Relaxed structures: amorphous Co46Fe37B17

A learned potential made each cell by melting and quenching, and DFT then relaxed it at 0 K.

A cell of the glass, with its volume free (B17Co45Fe36), relaxed in r2SCAN:
98
Lattice="10.0491 0 0 0 10.0491 0 0 0 10.0491" pbc="T T T"
Co 7.394 4.892 0.136
B 8.197 9.106 0.093
Co 4.581 1.749 0.172
Fe 9.988 1.853 0.166
Co 3.858 6.636 0.337
Co 4.296 9.308 0.262
Co 2.185 2.221 0.89
B 2.042 5.541 0.94
Fe 3.56 4.08 1.043
Fe 9.564 5.469 1.053
Co 2.251 8.379 1.227
Co 6.81 8.431 1.292
Fe 8.335 0.632 1.423
Fe 6.074 3.103 1.658
Co 9.38 8.195 1.653
Co 0.978 0.253 1.782
Fe 5.621 5.541 1.798
Fe 8.638 3.449 1.87
Fe 5.823 0.498 2.097
B 4.201 2.28 2.106
Fe 4.65 8.066 2.202
Fe 3.376 0.268 2.379
Fe 1.217 4.102 2.359
Co 7.751 6.359 2.405
Co 1.044 6.634 2.412
Fe 3.26 6.018 2.718
B 0.978 8.639 2.87
Co 0.119 1.987 2.994
Co 7.58 1.922 3.279
Co 2.597 2.357 3.288
Co 4.523 4.145 3.46
Co 9.129 9.859 3.455
Co 7.272 8.399 3.552
Co 9.353 5.183 3.686
Co 5.143 1.907 3.926
Fe 6.941 4.395 3.857
Fe 5.526 6.828 4.039
B 8.855 3.214 4.133
Fe 9.666 7.522 4.052
Fe 2.669 8.063 4.104
Co 5.057 9.37 4.177
Co 1.618 5.699 4.557
Fe 1.055 9.859 4.603
Co 7.266 0.273 4.817
B 1.424 1.767 4.791
Co 0.773 3.579 4.773
Fe 3.27 0.642 5.15
Co 3.872 5.749 5.229
Co 7.695 6.435 5.215
Fe 3.045 3.4 5.344
Co 9.416 1.621 5.462
Co 7.109 2.677 5.616
B 0.991 7.971 5.634
Fe 9.036 8.979 5.879
Fe 5.46 0.903 6.02
Fe 8.889 4.248 5.984
B 5.745 6.01 5.95
B 6.891 4.692 6.072
Co 9.964 6.274 6.139
Fe 4.147 8.313 6.173
Fe 6.588 8.329 6.177
Co 5.079 3.924 6.576
Co 2.275 6.757 6.642
Co 1.787 1.843 6.779
B 3.903 2.112 6.775
Co 1.98 9.321 6.773
B 3.273 4.769 6.962
Co 1.297 4.355 7.124
B 8.45 7.231 7.137
Fe 7.754 1.051 7.294
Co 4.526 6.272 7.627
B 6.072 9.886 7.621
Fe 6.904 6.063 7.744
Fe 0.078 0.506 7.751
Co 0.227 7.933 7.788
Fe 3.911 0.322 7.911
Co 9.598 2.849 7.922
Fe 7.346 3.695 7.917
Co 5.597 2.069 8.072
B 1.079 6.142 8.071
Co 7.896 8.892 8.157
Fe 9.267 5.371 8.35
Co 5.217 8.311 8.413
Co 3.231 2.995 8.513
B 1.352 2.295 8.741
Fe 2.688 8.085 8.706
Fe 2.783 5.364 8.885
B 8.565 0.538 9.267
Fe 5.257 4.358 9.304
Co 2.193 0.444 9.469
Fe 6.394 0.188 9.62
B 9.014 3.754 9.724
Co 8.445 7.121 9.7
Fe 7.466 2.306 9.823
Co 1.029 4.095 9.755
Fe 0.2 9.248 9.768
Co 6.07 6.817 9.891
Co 0.959 6.851 9.935

A cell of the glass, with its volume free (B17Co47Fe38), relaxed in r2SCAN:
102
Lattice="10.1959 0 0 0 10.1959 0 0 0 10.1959" pbc="T T T"
Fe 6.523 1.433 0.027
Co 0.233 5.872 0.195
B 9.144 9.293 0.279
Fe 2.484 6.773 0.363
Co 6.306 8.811 0.446
B 6.658 3.53 0.53
Co 0.458 8.15 0.578
B 0.607 1.738 0.723
Co 8.398 4.976 0.738
Fe 6.557 6.44 1.113
Fe 2.567 1.788 1.329
Fe 4.646 3.087 1.291
Fe 2.148 4.411 1.274
Co 4.516 7.582 1.257
Fe 4.595 0.106 1.437
Co 7.947 0.192 1.387
Fe 8.511 2.704 1.507
Fe 2.348 8.967 1.822
Co 0.195 0.178 1.869
B -0.001 4.562 1.945
Co 8.613 7.824 1.939
Co 6.53 4.351 2.324
Co 6.296 1.73 2.439
Co 0.976 6.452 2.354
B 2.897 6.991 2.409
Fe 4.45 5.445 2.451
Co 0.603 2.619 2.555
B 0.374 8.357 2.639
B 4.169 1.78 2.852
Fe 6.676 9.152 2.853
Fe 8.575 5.452 3.137
Co 8.483 1.211 3.399
Fe 2.88 3.356 3.432
Fe 4.188 8.291 3.446
Fe 2.481 0.607 3.459
B 7.433 3.017 3.481
Fe 6.452 6.737 3.475
Fe 5.193 0.409 4.033
B 0.253 1.185 3.953
Co 5.156 3.313 4.03
Co 0.802 4.689 4.007
Co 2.799 5.862 3.997
B 8.139 8.076 3.98
Co 9.711 9.466 4.02
Co 9.888 7.031 4.22
Co 1.807 8.172 4.243
Fe 9.305 3.195 4.531
Co 7.23 4.487 4.851
Co 6.91 1.916 5.095
Co 1.43 2.435 5.118
Co 5.195 5.582 5.126
Co 5.69 8.318 5.214
Fe 7.592 9.766 5.315
Fe 3.512 9.494 5.421
Fe 1.256 0.107 5.53
Fe 3.831 1.866 5.497
Co 7.642 6.945 5.529
Co 3.053 4.328 5.761
Co 3.563 7.062 5.847
Fe 9.261 1.27 5.954
Fe 9.361 5.393 5.958
Fe 1.44 6.222 6.049
Fe 9.679 8.353 6.169
Co 5.498 0.311 6.406
Fe 5.671 3.325 6.553
Co 8.265 3.34 6.773
B 5.515 6.918 6.767
Co 0.653 3.735 6.933
Fe 6.987 5.481 7.211
Fe 1.908 8.626 7.169
B 8.586 9.983 7.261
B 8.702 6.893 7.421
Fe 7.074 8.349 7.431
Co 4.455 8.562 7.371
Co 3.01 0.536 7.546
Co 4.512 5.223 7.549
Co 0.507 0.698 7.644
Co 7.196 1.39 7.618
Fe 3.283 3.027 7.691
B 4.92 1.685 7.768
Co 0.464 6.695 8.134
B 9.68 2.569 8.154
Co 3.036 6.847 8.278
Co 9.038 5.038 8.443
Fe 9.88 8.909 8.536
Fe 1.93 4.776 8.771
Fe 5.455 10.029 8.77
Co 5.504 7.206 8.996
Co 1.545 2.267 9.128
Co 5.32 3.242 9.082
Co 7.764 9.782 9.13
Co 7.927 3.114 9.155
B 1.626 8.139 9.169
Co 6.61 5.159 9.39
Co 3.894 1.354 9.614
Fe 8.304 7.235 9.554
Co 3.569 8.904 9.643
Co 9.404 1.173 9.702
Fe 1.573 0.007 9.837
B 3.225 3.307 9.877
Fe 4.252 5.237 10.044
Fe -0.001 3.588 10.147

A cell of the glass, with its volume free (B17Co45Fe36), relaxed in r2SCAN:
98
Lattice="10.0518 0 0 0 10.0518 0 0 0 10.0518" pbc="T T T"
Co 8.59 1.432 0.012
Fe 1.461 7.668 0.146
B 0.548 1.843 0.348
Fe 2.118 3.304 0.337
Fe 7.522 3.604 0.337
Co 0.584 5.431 0.555
Fe 5.874 1.412 0.91
B 3.933 4.667 0.941
Co 9.327 7.605 0.992
B 4.353 10.029 1.019
Co 2.255 0.619 1.089
Co 5.61 8.112 1.292
B 8.821 5.151 1.409
Co 7.543 9.594 1.558
Co 3.968 2.879 1.722
Co 9.801 3.292 1.692
Co 3.804 6.493 1.675
Fe 9.807 0.422 1.906
Fe 5.906 4.504 1.892
Co 7.377 6.542 1.94
Co 2.078 4.916 2.138
Co 3.362 8.753 2.229
Fe 7.739 1.953 2.315
Fe 1.087 8.514 2.459
Fe 1.793 2.723 2.931
Co 0.024 6.022 2.943
Fe 5.564 9.84 2.908
Fe 3.761 1.135 3.074
Co 7.953 4.261 3.12
B 6.914 8.263 3.074
Co 8.903 8.226 3.184
Co 5.762 2.583 3.448
Fe 4.031 4.676 3.381
Fe 5.254 7.011 3.511
Fe 2.411 6.845 3.739
Fe 1.666 0.4 3.832
Co 9.74 1.822 3.823
Fe 7.743 0.134 3.999
B 9.775 9.794 3.985
Co 9.959 4.138 4.338
Fe 7.997 6.442 4.385
Fe 3.644 8.958 4.48
Fe 6.073 4.627 4.718
Co 2.062 4.716 4.794
Fe 7.688 2.449 4.907
Co 0.863 8.401 4.901
Co 6.157 8.656 5.027
Co 5.278 0.972 5.104
B 3.286 1.052 5.146
Co 4.101 6.125 5.389
Fe 3.961 3.288 5.486
Fe 1.664 2.354 5.57
B 9.588 2.697 5.712
Fe 0.337 6.265 5.695
Co 8.608 8.467 5.707
Fe 9.732 0.615 5.944
Fe 8.236 4.525 5.961
Fe 6.306 6.57 6.142
Co 1.967 0.007 6.285
Co 7.333 0.575 6.34
Co 2.587 7.698 6.3
Co 6.056 2.867 6.562
Fe 4.388 9.249 6.651
Fe 0.586 3.976 6.902
Co 2.536 5.445 7.034
B 5.633 0.796 7.213
Co 3.759 1.409 7.202
Fe 8.438 6.779 7.329
Co 4.948 4.905 7.38
Co 0.552 8.285 7.447
Fe 6.601 8.64 7.476
Fe 8.548 2.463 7.585
B 0.574 0.155 7.767
B 9.029 4.81 7.867
Fe 4.443 7.17 7.891
Co 3.225 3.419 8.015
Co 8.675 9.743 8.07
Co 7.079 4.421 8.173
B 6.515 6.488 8.221
B 2.278 7.318 8.273
Fe 1.397 1.891 8.378
Co 0.533 6.051 8.377
Co 2.597 9.503 8.467
Co 6.496 1.83 8.685
B 1.556 4.33 8.696
B 9.382 7.88 9.043
Co 5.117 9.762 9
Co 9.81 3.608 9.312
Fe 2.967 5.659 9.471
B 7.12 0.012 9.567
Co 3.763 1.54 9.632
Co 5.038 3.61 9.566
Co 8.377 5.848 9.617
Fe 7.203 7.89 9.638
Co 0.508 9.845 9.708
Co 5.547 5.972 9.96
Fe 3.754 8.096 9.981
B 8.694 9.329 10.048

A cell of the glass, with its volume free (B17Co47Fe38), relaxed in r2SCAN:
102
Lattice="10.1912 0 0 0 10.1912 0 0 0 10.1912" pbc="T T T"
Co 8.185 7.654 0.028
Fe 4.289 8.216 0.057
Co 7.318 2.06 0.248
B 4.059 6.073 0.341
Fe 0.98 0.855 0.369
Co 8.808 5.123 0.531
Co 6.213 6.147 0.533
Co 8.644 10.067 0.515
Fe 4.977 1.94 0.654
B 6.937 4.153 0.755
Fe 2.546 2.713 0.888
B 4.746 10.039 1.025
Co 0.521 6.784 1.084
Co 2.077 9.033 1.098
B 2.82 7.161 1.165
B 8.488 3.301 1.345
B 3.251 0.678 1.437
B 9.529 8.402 1.445
Fe 4.675 4.256 1.548
Fe 6.268 8.45 1.523
Co 2.446 5.192 1.624
Co 0.417 3.433 1.839
Fe 6.51 0.597 2.037
Co 9.205 1.49 2.148
Co 4.512 6.756 2.216
Fe 8.304 6.803 2.182
B 0.118 9.832 2.165
Co 6.752 2.839 2.417
Fe 1.651 1.089 2.611
Fe 6.562 5.3 2.79
Fe 4.007 2.136 2.904
Fe 3.947 9.288 2.926
Co 2.223 7.254 3
Fe 8.228 9.281 3.045
B 1.627 9.256 3.126
Fe 0.428 5.527 3.156
Fe 8.758 3.941 3.389
Co 10.175 7.91 3.39
B 5.341 3.6 3.496
Co 2.122 3.505 3.611
B 6.047 9.608 3.624
Co 3.977 5.008 3.762
Co 6.154 7.574 3.751
Co 7.97 1.348 4.143
Co 0.138 10.11 4.348
Fe 0.221 2.214 4.376
Co 5.605 1.29 4.473
Fe 8.404 6.378 4.494
Co 3.957 7.244 4.564
Fe 2.784 0.959 4.696
Co 6.828 3.635 4.747
Co 2.052 5.773 5.004
Co 1.92 8.588 4.991
B 9.179 8.443 5.14
Co 6.087 5.747 5.174
Co 7.203 9.133 5.181
B 8.682 2.95 5.293
Fe 4.369 3.174 5.326
Fe 4.579 9.51 5.315
Fe 0.121 4.408 5.413
Co 1.997 3.123 6.102
Fe 0.16 6.677 6.085
Fe 8.843 0.344 6.161
Co 4.02 5.534 6.23
Co 8.188 4.802 6.389
Co 5.446 7.689 6.386
Fe 1.22 0.882 6.491
Fe 7.063 2.128 6.452
B 2.788 9.654 6.495
Fe 7.985 7.465 6.759
Co 2.877 7.561 6.844
Fe 0.214 8.853 6.903
Co 9.627 2.515 7.03
Fe 3.671 1.282 7.121
Co 5.969 4.201 7.108
B 6.335 6.157 7.173
Fe 6.466 9.972 7.17
Fe 1.881 5.321 7.534
Co 3.82 3.659 7.581
B 1.221 7.452 7.938
Fe 4.393 9.116 7.935
Co 9.882 4.504 8.075
Fe 5.679 1.868 8.423
Co 8.463 9.054 8.397
Co 0.107 0.575 8.463
Fe 8.111 1.131 8.483
Fe 1.662 2.596 8.544
Co 7.783 3.426 8.537
Co 4.619 6.164 8.488
Co 2.09 9.363 8.46
Co 9.723 6.691 8.631
Co 6.296 7.827 8.74
Fe 7.458 5.664 8.778
B 3.755 2.512 9.206
Co 5.499 3.992 9.475
Co 2.254 6.843 9.491
Fe 3.499 0.533 9.588
Fe 3.128 4.493 9.588
Co 0.272 8.65 9.707
Fe 6.335 9.966 9.749
Co 9.687 2.636 9.851
Co 0.873 4.715 10.025
